Relaxed structures from a DFT study of B substituting for Si at the Σ3 (112)[1-10] symmetric tilt grain boundary in fluorite CoSi2

They can include metastable forms and reference structures, such as a clean host or a free molecule. Learned potentials proposed many of the starting structures, and made any amorphous part.

A slab (BCo66Si131), relaxed in r2SCAN with the first 27 atoms held:
198
Lattice="11.276 0 0 0 9.2068 0 0 0 36.63" pbc="T T F"
Si 0.942 2.056 15.955
Si 4.701 2.056 15.955
Si 8.459 2.056 15.955
Co 0.942 4.343 16.138
Co 4.701 4.343 16.138
Co 8.459 4.343 16.138
Si 0.942 6.712 16.061
Si 4.701 6.712 16.061
Si 8.459 6.712 16.061
Si 2.821 5.323 17.182
Si 6.58 5.323 17.182
Si 10.339 5.323 17.182
Co 2.821 7.716 17.198
Co 6.58 7.716 17.198
Co 10.339 7.716 17.198
Si 2.821 0.9 17.333
Si 6.58 0.9 17.333
Si 10.339 0.9 17.333
Si 0.942 2.677 18.299
Si 4.701 2.677 18.299
Si 8.459 2.677 18.299
Co 0.942 4.953 18.475
Co 4.701 4.953 18.475
Co 8.459 4.953 18.475
Si 0.942 7.269 18.515
Si 4.701 7.269 18.515
Si 8.459 7.269 18.515
Co 6.651 4.21 6.492
Co 10.279 4.212 6.49
Si 6.595 6.471 6.517
Si 10.332 6.472 6.515
Si 2.826 6.293 6.731
Si 0.855 5.045 7.395
Si 4.797 5.043 7.397
Co 0.951 7.33 7.416
Co 4.701 7.33 7.418
Co 8.464 7.333 7.426
Si 0.961 0.414 7.508
Si 4.686 0.414 7.509
Si 8.461 0.406 7.531
Co 2.826 4.009 7.465
Si 8.465 5.042 7.468
Co 6.576 1.233 8.49
Co 10.349 1.235 8.49
Co 2.824 1.321 8.496
Si 6.578 8.137 8.485
Si 10.351 8.138 8.484
Si 2.826 8.181 8.487
Si 6.584 3.475 8.578
Si 10.334 3.477 8.576
B 2.822 3.208 9.177
Co 1.078 4.206 9.516
Co 4.57 4.206 9.519
Si 0.951 1.937 9.631
Si 4.698 1.937 9.631
Si 8.463 1.958 9.614
Co 8.461 4.272 9.644
Si 0.952 6.547 9.561
Si 4.694 6.546 9.563
Si 8.461 6.566 9.582
Si 6.516 5.01 10.64
Si 10.408 5.01 10.639
Co 2.823 7.335 10.642
Co 6.564 7.315 10.637
Co 10.359 7.314 10.636
Si 2.823 0.435 10.662
Si 6.585 0.429 10.654
Si 10.338 0.429 10.653
Si 2.824 5.032 10.708
Si 0.945 8.104 11.726
Si 4.702 8.103 11.726
Si 8.462 8.087 11.711
Co 0.94 1.182 11.782
Co 4.707 1.182 11.782
Co 8.461 1.176 11.777
Si 0.952 3.487 11.752
Si 4.692 3.487 11.754
Si 8.458 3.467 11.789
Co 6.569 4.243 12.833
Co 10.351 4.243 12.831
Si 6.581 6.547 12.808
Si 10.336 6.547 12.808
Si 2.821 6.556 12.817
Si 2.823 1.948 12.872
Si 6.582 1.942 12.867
Si 10.34 1.942 12.867
Co 2.822 4.248 12.863
Si 0.941 0.43 13.923
Si 4.701 0.43 13.923
Si 8.459 0.426 13.919
Si 0.945 5.032 13.925
Si 4.699 5.032 13.926
Si 8.46 5.026 13.912
Co 0.939 7.322 13.888
Co 4.703 7.323 13.888
Co 8.459 7.32 13.887
Si 2.822 8.104 14.908
Si 6.581 8.105 14.909
Si 10.338 8.105 14.909
Si 2.821 3.572 15.023
Si 6.58 3.576 15.013
Si 10.338 3.576 15.012
Co 2.821 1.174 15.105
Co 6.582 1.179 15.101
Co 10.337 1.179 15.101
Co 2.821 1.868 19.337
Co 6.579 1.868 19.337
Co 10.339 1.868 19.337
Si 2.821 8.739 19.43
Si 6.58 8.74 19.431
Si 10.338 8.74 19.431
Si 2.821 4.191 19.542
Si 6.58 4.191 19.542
Si 10.338 4.192 19.542
Si 0.942 1.146 20.529
Si 4.7 1.146 20.529
Si 8.459 1.146 20.529
Si 0.942 5.733 20.593
Si 4.701 5.733 20.593
Si 8.459 5.732 20.594
Co 0.942 8.069 20.587
Co 4.7 8.068 20.587
Co 8.459 8.068 20.587
Si 2.822 2.643 21.593
Si 6.581 2.643 21.593
Si 10.339 2.643 21.592
Co 2.821 4.962 21.676
Co 6.579 4.962 21.676
Co 10.338 4.962 21.676
Si 2.821 7.267 21.682
Si 6.579 7.267 21.682
Si 10.338 7.267 21.682
Co 0.942 1.898 22.688
Co 4.701 1.898 22.688
Co 8.459 1.898 22.688
Si 0.941 4.191 22.745
Si 4.699 4.191 22.745
Si 8.458 4.191 22.745
Si 0.942 8.807 22.757
Si 4.701 8.807 22.757
Si 8.46 8.807 22.757
Si 2.82 1.14 23.799
Si 6.579 1.14 23.799
Si 10.337 1.14 23.799
Si 2.823 5.731 23.842
Si 6.582 5.731 23.842
Si 10.341 5.731 23.842
Co 2.821 8.041 23.847
Co 6.58 8.041 23.847
Co 10.338 8.041 23.847
Si 0.944 2.653 24.88
Si 4.702 2.653 24.88
Si 8.461 2.653 24.88
Co 0.944 4.947 24.911
Co 4.703 4.947 24.911
Co 8.462 4.947 24.911
Si 0.941 7.249 24.913
Si 4.7 7.249 24.913
Si 8.459 7.249 24.913
Co 2.823 1.883 25.984
Co 6.581 1.883 25.984
Co 10.34 1.883 25.984
Si 2.823 4.192 26.006
Si 6.582 4.193 26.007
Si 10.34 4.193 26.006
Si 2.821 8.786 26.012
Si 6.58 8.786 26.012
Si 10.339 8.786 26.012
Si 0.943 1.133 27.056
Si 4.701 1.133 27.056
Si 8.46 1.133 27.056
Si 0.946 5.71 27.059
Si 4.705 5.71 27.059
Si 8.463 5.71 27.059
Co 0.94 8.011 27.099
Co 4.699 8.011 27.099
Co 8.457 8.011 27.099
Si 2.825 2.675 28.142
Si 6.584 2.675 28.142
Si 10.342 2.675 28.142
Co 2.825 4.981 28.184
Co 6.584 4.981 28.184
Co 10.342 4.981 28.184
Si 2.819 7.223 28.189
Si 6.578 7.223 28.189
Si 10.336 7.223 28.189
Si 0.946 4.132 29.14
Si 4.704 4.132 29.14
Si 8.463 4.132 29.14
Si 0.949 8.845 29.146
Si 4.708 8.845 29.146
Si 8.467 8.844 29.146
Co 0.947 1.865 29.247
Co 4.706 1.865 29.247
Co 8.464 1.864 29.247
Si 2.827 1.1 30.136
Si 6.585 1.1 30.136
Si 10.344 1.1 30.136

A slab (BCo66Si131), relaxed in r2SCAN with the first 27 atoms held:
198
Lattice="11.276 0 0 0 9.2068 0 0 0 36.63" pbc="T T F"
Si 0.942 2.056 15.955
Si 4.701 2.056 15.955
Si 8.459 2.056 15.955
Co 0.942 4.343 16.138
Co 4.701 4.343 16.138
Co 8.459 4.343 16.138
Si 0.942 6.712 16.061
Si 4.701 6.712 16.061
Si 8.459 6.712 16.061
Si 2.821 5.323 17.182
Si 6.58 5.323 17.182
Si 10.339 5.323 17.182
Co 2.821 7.716 17.198
Co 6.58 7.716 17.198
Co 10.339 7.716 17.198
Si 2.821 0.9 17.333
Si 6.58 0.9 17.333
Si 10.339 0.9 17.333
Si 0.942 2.677 18.299
Si 4.701 2.677 18.299
Si 8.459 2.677 18.299
Co 0.942 4.953 18.475
Co 4.701 4.953 18.475
Co 8.459 4.953 18.475
Si 0.942 7.269 18.515
Si 4.701 7.269 18.515
Si 8.459 7.269 18.515
Co 2.831 4.141 6.496
Co 6.59 4.141 6.496
Co 10.348 4.141 6.496
Si 2.828 6.376 6.549
Si 6.587 6.376 6.549
Si 10.345 6.376 6.549
Si 0.951 4.948 7.436
Si 4.709 4.948 7.436
Si 8.468 4.948 7.436
Co 0.949 7.262 7.412
Co 4.707 7.262 7.412
Co 8.466 7.262 7.412
Si 0.946 0.347 7.507
Si 4.704 0.347 7.507
Si 8.463 0.347 7.507
Co 2.826 1.195 8.455
Co 6.585 1.195 8.455
Co 10.343 1.195 8.454
Si 2.828 8.095 8.473
Si 6.587 8.095 8.473
Si 10.345 8.095 8.473
Si 2.823 3.446 8.587
Si 6.582 3.446 8.587
Si 10.34 3.446 8.587
Si 0.947 1.936 9.59
Si 4.705 1.936 9.59
Si 8.464 1.936 9.59
Co 0.945 4.243 9.636
Co 4.704 4.243 9.636
Co 8.463 4.243 9.636
Si 0.945 6.536 9.575
Si 4.704 6.536 9.575
Si 8.462 6.536 9.575
Si 2.824 0.433 10.634
Si 6.583 0.433 10.634
Si 10.341 0.433 10.634
Co 2.825 7.326 10.638
Co 6.584 7.327 10.638
Co 10.342 7.326 10.638
Si 2.826 5.024 10.681
Si 6.584 5.024 10.681
Si 10.343 5.024 10.681
Si 0.946 8.099 11.716
Si 4.704 8.099 11.716
Si 8.463 8.099 11.716
Co 0.945 1.18 11.765
Co 4.703 1.18 11.765
Co 8.462 1.18 11.765
Si 0.942 3.475 11.793
Si 4.7 3.475 11.793
Si 8.459 3.475 11.793
Si 2.821 6.552 12.812
Si 6.579 6.552 12.812
Si 10.338 6.552 12.812
Si 2.824 1.944 12.858
Si 6.582 1.944 12.858
Si 10.341 1.944 12.859
Co 2.822 4.245 12.864
Co 6.58 4.245 12.864
Co 10.339 4.245 12.864
Si 0.942 0.433 13.914
Si 4.7 0.433 13.914
Si 8.459 0.433 13.914
Si 0.943 5.035 13.927
Si 4.702 5.035 13.927
Si 8.46 5.035 13.927
Co 0.942 7.328 13.887
Co 4.701 7.328 13.887
Co 8.459 7.328 13.887
Si 2.822 8.107 14.909
Si 6.581 8.108 14.909
Si 10.339 8.107 14.909
Si 2.821 3.574 15.026
Si 6.58 3.574 15.026
Si 10.338 3.574 15.026
Co 2.821 1.181 15.097
Co 6.58 1.181 15.096
Co 10.339 1.181 15.097
Co 2.822 1.869 19.335
Co 6.58 1.868 19.335
Co 10.338 1.87 19.336
Si 2.82 8.74 19.431
Si 6.58 8.739 19.431
Si 10.339 8.741 19.431
Si 2.821 4.194 19.543
Si 6.58 4.191 19.542
Si 10.339 4.194 19.544
Si 0.942 1.149 20.527
Si 4.7 1.144 20.526
Si 8.46 1.145 20.527
Si 0.942 5.734 20.596
Si 4.7 5.731 20.594
Si 8.46 5.732 20.594
Co 0.942 8.071 20.59
Co 4.698 8.067 20.586
Co 8.462 8.068 20.586
Si 2.823 2.645 21.591
Si 6.581 2.641 21.59
Si 10.34 2.646 21.592
Co 2.819 4.964 21.678
Co 6.579 4.959 21.676
Co 10.34 4.965 21.679
Si 2.819 7.27 21.689
Si 6.58 7.263 21.67
Si 10.339 7.271 21.69
Co 0.943 1.902 22.686
Co 4.7 1.896 22.683
Co 8.461 1.898 22.684
Si 4.697 4.189 22.744
Si 8.46 4.191 22.745
Si 0.94 4.2 22.756
Si 0.943 8.81 22.762
Si 4.694 8.803 22.756
Si 8.47 8.804 22.757
Si 2.82 1.141 23.794
Si 6.579 1.133 23.788
Si 10.339 1.141 23.795
Si 2.821 5.731 23.847
Si 6.583 5.726 23.842
Si 10.344 5.733 23.848
Co 6.581 8.035 23.825
Co 2.811 8.041 23.858
Co 10.351 8.043 23.862
Si 4.702 2.65 24.874
Si 0.944 2.67 24.87
Si 8.463 2.651 24.875
Co 4.7 4.942 24.912
Co 8.465 4.944 24.914
Co 0.944 4.965 24.932
Si 4.703 7.243 24.895
Si 8.457 7.244 24.898
Si 0.943 7.268 24.969
Co 2.821 1.886 25.973
Co 6.582 1.881 25.967
Co 10.342 1.884 25.974
Si 2.822 4.196 26.016
Si 6.582 4.191 26.005
Si 10.341 4.195 26.015
Si 2.815 8.781 26.024
Si 6.582 8.787 25.99
Si 10.35 8.78 26.029
Si 0.942 1.149 27.007
Si 4.702 1.118 27.043
Si 8.458 1.12 27.046
Si 0.946 5.709 27.096
Si 4.693 5.705 27.066
Si 8.475 5.706 27.068
Co 4.714 8.005 27.061
Co 8.447 8.007 27.067
Co 0.946 8.035 27.244
Si 2.817 2.66 28.149
Si 6.582 2.665 28.126
Si 10.35 2.658 28.148
Co 2.821 4.965 28.199
Co 6.583 4.973 28.179
Co 10.348 4.962 28.197
Si 2.843 7.226 28.2
Si 6.578 7.211 28.181
Si 10.319 7.222 28.196
B 0.975 9.114 28.76
Si 4.708 4.107 29.138
Si 8.458 4.11 29.137
Si 4.686 8.788 29.146
Si 8.492 8.796 29.149
Co 4.7 1.839 29.22
Co 8.464 1.847 29.223
Si 0.945 4.073 29.162
Co 0.947 1.712 29.252
Si 2.838 0.978 30.048
Si 10.328 1.002 30.061
Si 6.584 1.072 30.102

A slab (BCo66Si131), relaxed in r2SCAN with the first 27 atoms held:
198
Lattice="11.276 0 0 0 9.2068 0 0 0 36.63" pbc="T T F"
Si 0.942 2.056 15.955
Si 4.701 2.056 15.955
Si 8.459 2.056 15.955
Co 0.942 4.343 16.138
Co 4.701 4.343 16.138
Co 8.459 4.343 16.138
Si 0.942 6.712 16.061
Si 4.701 6.712 16.061
Si 8.459 6.712 16.061
Si 2.821 5.323 17.182
Si 6.58 5.323 17.182
Si 10.339 5.323 17.182
Co 2.821 7.716 17.198
Co 6.58 7.716 17.198
Co 10.339 7.716 17.198
Si 2.821 0.9 17.333
Si 6.58 0.9 17.333
Si 10.339 0.9 17.333
Si 0.942 2.677 18.299
Si 4.701 2.677 18.299
Si 8.459 2.677 18.299
Co 0.942 4.953 18.475
Co 4.701 4.953 18.475
Co 8.459 4.953 18.475
Si 0.942 7.269 18.515
Si 4.701 7.269 18.515
Si 8.459 7.269 18.515
Co 2.831 4.141 6.496
Co 6.59 4.141 6.496
Co 10.348 4.141 6.496
Si 2.828 6.377 6.548
Si 6.587 6.377 6.548
Si 10.345 6.377 6.549
Si 0.951 4.949 7.436
Si 4.709 4.949 7.436
Si 8.468 4.949 7.436
Co 0.949 7.262 7.412
Co 4.707 7.262 7.412
Co 8.466 7.262 7.412
Si 0.946 0.348 7.507
Si 4.704 0.348 7.507
Si 8.463 0.348 7.507
Co 2.826 1.196 8.455
Co 6.585 1.196 8.455
Co 10.343 1.196 8.455
Si 2.828 8.095 8.473
Si 6.587 8.095 8.473
Si 10.345 8.095 8.473
Si 2.823 3.446 8.587
Si 6.582 3.446 8.587
Si 10.34 3.446 8.587
Si 0.947 1.937 9.59
Si 4.705 1.937 9.59
Si 8.464 1.937 9.59
Co 0.946 4.244 9.636
Co 4.704 4.244 9.636
Co 8.463 4.244 9.636
Si 0.945 6.536 9.575
Si 4.704 6.536 9.575
Si 8.462 6.536 9.575
Si 2.824 0.434 10.634
Si 6.583 0.434 10.634
Si 10.341 0.434 10.634
Co 2.825 7.327 10.638
Co 6.583 7.327 10.638
Co 10.342 7.327 10.638
Si 2.826 5.025 10.681
Si 6.584 5.025 10.681
Si 10.343 5.025 10.681
Si 0.946 8.1 11.716
Si 4.704 8.1 11.716
Si 8.463 8.1 11.716
Co 0.945 1.18 11.765
Co 4.703 1.18 11.765
Co 8.462 1.18 11.765
Si 0.942 3.475 11.793
Si 4.7 3.475 11.793
Si 8.459 3.475 11.793
Si 2.821 6.552 12.812
Si 6.579 6.552 12.812
Si 10.338 6.552 12.812
Si 2.824 1.944 12.859
Si 6.582 1.944 12.858
Si 10.341 1.944 12.858
Co 2.822 4.246 12.864
Co 6.58 4.246 12.864
Co 10.339 4.246 12.864
Si 0.942 0.434 13.914
Si 4.7 0.433 13.914
Si 8.459 0.433 13.914
Si 0.943 5.035 13.927
Si 4.702 5.035 13.927
Si 8.46 5.035 13.927
Co 0.942 7.329 13.887
Co 4.701 7.329 13.887
Co 8.459 7.329 13.887
Si 2.822 8.107 14.909
Si 6.581 8.108 14.909
Si 10.339 8.108 14.909
Si 2.821 3.574 15.026
Si 6.58 3.574 15.026
Si 10.338 3.575 15.026
Co 2.821 1.181 15.097
Co 6.58 1.181 15.096
Co 10.339 1.181 15.096
Co 2.821 1.869 19.335
Co 6.58 1.868 19.336
Co 10.339 1.869 19.335
Si 2.821 8.74 19.431
Si 6.58 8.74 19.432
Si 10.339 8.74 19.432
Si 2.821 4.194 19.543
Si 6.579 4.193 19.543
Si 10.338 4.193 19.543
Si 0.942 1.147 20.528
Si 4.7 1.147 20.528
Si 8.46 1.146 20.527
Si 0.943 5.733 20.594
Si 4.7 5.733 20.594
Si 8.46 5.732 20.594
Co 0.943 8.069 20.588
Co 4.699 8.069 20.587
Co 8.459 8.068 20.589
Si 2.823 2.646 21.591
Si 6.582 2.644 21.591
Si 10.34 2.644 21.592
Co 2.821 4.964 21.677
Co 6.579 4.963 21.676
Co 10.339 4.963 21.677
Si 2.821 7.272 21.693
Si 6.578 7.269 21.684
Si 10.34 7.27 21.685
Co 0.943 1.901 22.686
Co 4.701 1.9 22.686
Co 8.46 1.897 22.684
Si 0.942 4.195 22.748
Si 4.699 4.195 22.748
Si 8.458 4.192 22.745
Si 0.947 8.807 22.758
Si 4.699 8.807 22.757
Si 8.461 8.805 22.761
Si 2.821 1.141 23.796
Si 6.58 1.14 23.796
Si 10.338 1.141 23.797
Si 2.824 5.733 23.843
Si 6.585 5.732 23.841
Si 10.341 5.733 23.842
Co 6.575 8.042 23.849
Co 2.822 8.044 23.861
Co 10.346 8.043 23.852
Si 0.942 2.659 24.875
Si 4.707 2.658 24.875
Si 8.463 2.653 24.876
Co 8.463 4.947 24.91
Co 0.941 4.956 24.917
Co 4.708 4.954 24.916
Si 8.459 7.247 24.905
Si 0.944 7.258 24.932
Si 4.701 7.257 24.93
Co 2.824 1.895 25.971
Co 6.586 1.887 25.978
Co 10.339 1.886 25.979
Si 2.824 4.201 25.993
Si 6.586 4.195 26.009
Si 10.338 4.195 26.009
Si 2.823 8.791 26.024
Si 6.575 8.791 26.017
Si 10.349 8.791 26.019
Si 0.941 1.128 27.032
Si 4.706 1.128 27.03
Si 8.461 1.128 27.065
Si 0.942 5.705 27.069
Si 4.71 5.705 27.067
Si 8.464 5.711 27.066
Co 0.934 8.01 27.139
Co 4.711 8.01 27.134
Co 8.46 8.021 27.073
Si 2.826 2.718 28.131
Si 6.564 2.662 28.14
Si 10.365 2.662 28.141
Co 2.827 4.98 28.168
Co 6.582 4.967 28.19
Co 10.346 4.966 28.191
Si 2.823 7.19 28.186
Si 6.606 7.209 28.163
Si 10.311 7.209 28.163
Si 8.463 4.124 29.142
Co 1.027 1.838 29.233
Co 4.627 1.838 29.23
Co 8.465 1.865 29.248
Si 0.944 4.127 29.157
Si 4.709 4.127 29.155
Si 8.465 8.814 29.171
Si 1.215 8.882 29.165
Si 4.446 8.88 29.164
B 2.829 1.106 29.543
Si 6.552 1.086 30.082
Si 10.378 1.089 30.083

A slab (BCo66Si131), relaxed in r2SCAN with the first 27 atoms held:
198
Lattice="11.276 0 0 0 9.2068 0 0 0 36.63" pbc="T T F"
Si 0.942 2.056 15.955
Si 4.701 2.056 15.955
Si 8.459 2.056 15.955
Co 0.942 4.343 16.138
Co 4.701 4.343 16.138
Co 8.459 4.343 16.138
Si 0.942 6.712 16.061
Si 4.701 6.712 16.061
Si 8.459 6.712 16.061
Si 2.821 5.323 17.182
Si 6.58 5.323 17.182
Si 10.339 5.323 17.182
Co 2.821 7.716 17.198
Co 6.58 7.716 17.198
Co 10.339 7.716 17.198
Si 2.821 0.9 17.333
Si 6.58 0.9 17.333
Si 10.339 0.9 17.333
Si 0.942 2.677 18.299
Si 4.701 2.677 18.299
Si 8.459 2.677 18.299
Co 0.942 4.953 18.475
Co 4.701 4.953 18.475
Co 8.459 4.953 18.475
Si 0.942 7.269 18.515
Si 4.701 7.269 18.515
Si 8.459 7.269 18.515
Co 2.975 4.023 6.466
Co 6.555 4.117 6.497
Co 10.366 4.118 6.489
Si 2.826 6.422 6.534
Si 6.599 6.373 6.539
Si 10.351 6.348 6.569
B 3.344 2.207 6.927
Si 4.704 0.418 7.394
Si 1.015 4.892 7.376
Si 8.458 4.917 7.419
Co 0.951 7.237 7.409
Co 8.468 7.243 7.404
Co 4.716 7.302 7.362
Si 0.904 0.291 7.527
Si 8.47 0.331 7.505
Si 4.727 4.969 7.455
Co 2.803 1.182 8.421
Co 6.573 1.195 8.44
Co 10.346 1.187 8.451
Si 2.839 8.082 8.463
Si 6.595 8.094 8.467
Si 10.332 8.07 8.484
Si 10.339 3.442 8.583
Si 2.819 3.477 8.613
Si 6.584 3.456 8.602
Si 0.946 1.927 9.598
Si 4.707 1.934 9.594
Si 8.461 1.932 9.583
Co 0.958 4.236 9.62
Co 8.466 4.241 9.636
Co 4.696 4.257 9.636
Si 0.947 6.526 9.573
Si 8.463 6.531 9.573
Si 4.706 6.558 9.552
Si 6.581 0.435 10.628
Si 10.34 0.431 10.638
Co 2.83 7.333 10.634
Co 6.581 7.332 10.628
Co 10.343 7.321 10.645
Si 2.82 0.429 10.669
Si 2.825 5.04 10.695
Si 6.586 5.028 10.683
Si 10.352 5.016 10.678
Si 0.946 8.096 11.718
Si 4.708 8.098 11.722
Si 8.462 8.095 11.715
Co 0.941 1.184 11.771
Co 4.703 1.185 11.76
Co 8.46 1.178 11.759
Si 0.939 3.481 11.787
Si 4.702 3.483 11.793
Si 8.461 3.474 11.79
Si 10.339 6.549 12.816
Si 2.822 6.559 12.812
Si 6.579 6.556 12.807
Si 2.822 1.948 12.861
Si 6.584 1.946 12.855
Si 10.336 1.944 12.859
Co 2.82 4.247 12.863
Co 6.583 4.247 12.865
Co 10.338 4.244 12.866
Si 0.941 0.434 13.916
Si 4.702 0.435 13.911
Si 8.458 0.433 13.91
Si 0.941 5.037 13.926
Si 4.702 5.037 13.926
Si 8.461 5.036 13.927
Co 0.943 7.33 13.889
Co 4.702 7.33 13.889
Co 8.459 7.329 13.887
Si 2.824 8.109 14.911
Si 6.581 8.107 14.909
Si 10.34 8.108 14.909
Si 2.821 3.576 15.027
Si 6.58 3.575 15.026
Si 10.338 3.574 15.027
Co 2.822 1.182 15.096
Co 6.58 1.181 15.095
Co 10.337 1.181 15.097
Co 2.821 1.868 19.336
Co 6.581 1.87 19.337
Co 10.337 1.869 19.337
Si 2.822 8.741 19.429
Si 6.581 8.742 19.43
Si 10.338 8.741 19.43
Si 2.821 4.191 19.543
Si 6.58 4.193 19.545
Si 10.338 4.193 19.545
Si 0.941 1.148 20.529
Si 4.701 1.148 20.529
Si 8.459 1.148 20.535
Si 0.943 5.731 20.595
Si 4.701 5.731 20.594
Si 8.46 5.732 20.594
Co 0.941 8.07 20.584
Co 4.702 8.07 20.584
Co 8.459 8.07 20.587
Si 2.823 2.642 21.592
Si 6.583 2.645 21.595
Si 10.338 2.645 21.594
Co 2.821 4.958 21.676
Co 6.58 4.963 21.679
Co 10.339 4.963 21.679
Si 2.821 7.263 21.673
Si 6.579 7.268 21.679
Si 10.339 7.268 21.68
Co 0.94 1.901 22.689
Co 4.704 1.9 22.689
Co 8.46 1.9 22.698
Si 8.459 4.194 22.75
Si 0.941 4.197 22.752
Si 4.7 4.196 22.752
Si 0.942 8.808 22.755
Si 4.704 8.808 22.755
Si 8.461 8.809 22.759
Si 2.821 1.134 23.793
Si 6.58 1.142 23.811
Si 10.339 1.143 23.812
Si 2.825 5.729 23.839
Si 6.582 5.735 23.843
Si 10.344 5.735 23.843
Co 2.823 8.036 23.828
Co 6.58 8.043 23.842
Co 10.341 8.044 23.843
Si 0.94 2.658 24.879
Si 4.71 2.658 24.88
Si 8.462 2.653 24.893
Co 0.944 4.952 24.924
Co 4.705 4.952 24.924
Co 8.462 4.95 24.916
Si 0.947 7.254 24.905
Si 4.698 7.254 24.906
Si 8.46 7.252 24.907
Co 2.824 1.893 25.959
Co 6.577 1.888 26.001
Co 10.347 1.889 26.002
Si 2.824 4.198 26.02
Si 6.586 4.198 26.016
Si 10.339 4.199 26.015
Si 2.824 8.79 25.991
Si 6.581 8.787 26.011
Si 10.342 8.787 26.011
Si 0.962 1.143 27.068
Si 4.684 1.141 27.067
Si 8.46 1.137 27.074
Si 0.942 5.731 27.073
Si 4.712 5.729 27.073
Si 8.464 5.723 27.064
Co 0.953 8.025 27.078
Co 4.692 8.022 27.079
Co 8.46 8.019 27.077
Si 2.828 2.684 28.117
Si 6.563 2.667 28.156
Si 10.367 2.668 28.156
Co 2.826 5.003 28.186
Co 6.593 4.984 28.186
Co 10.335 4.984 28.184
Si 6.578 7.254 28.232
Si 10.341 7.255 28.23
Si 2.819 7.252 28.279
Si 8.464 4.125 29.138
Si 0.932 4.152 29.116
Si 4.72 4.15 29.117
Si 0.939 8.85 29.122
Si 4.724 8.85 29.121
Si 8.467 8.835 29.136
Co 8.466 1.842 29.282
Co 1 1.866 29.25
Co 4.656 1.863 29.251
Si 6.543 1.235 30.205
Si 10.39 1.232 30.203
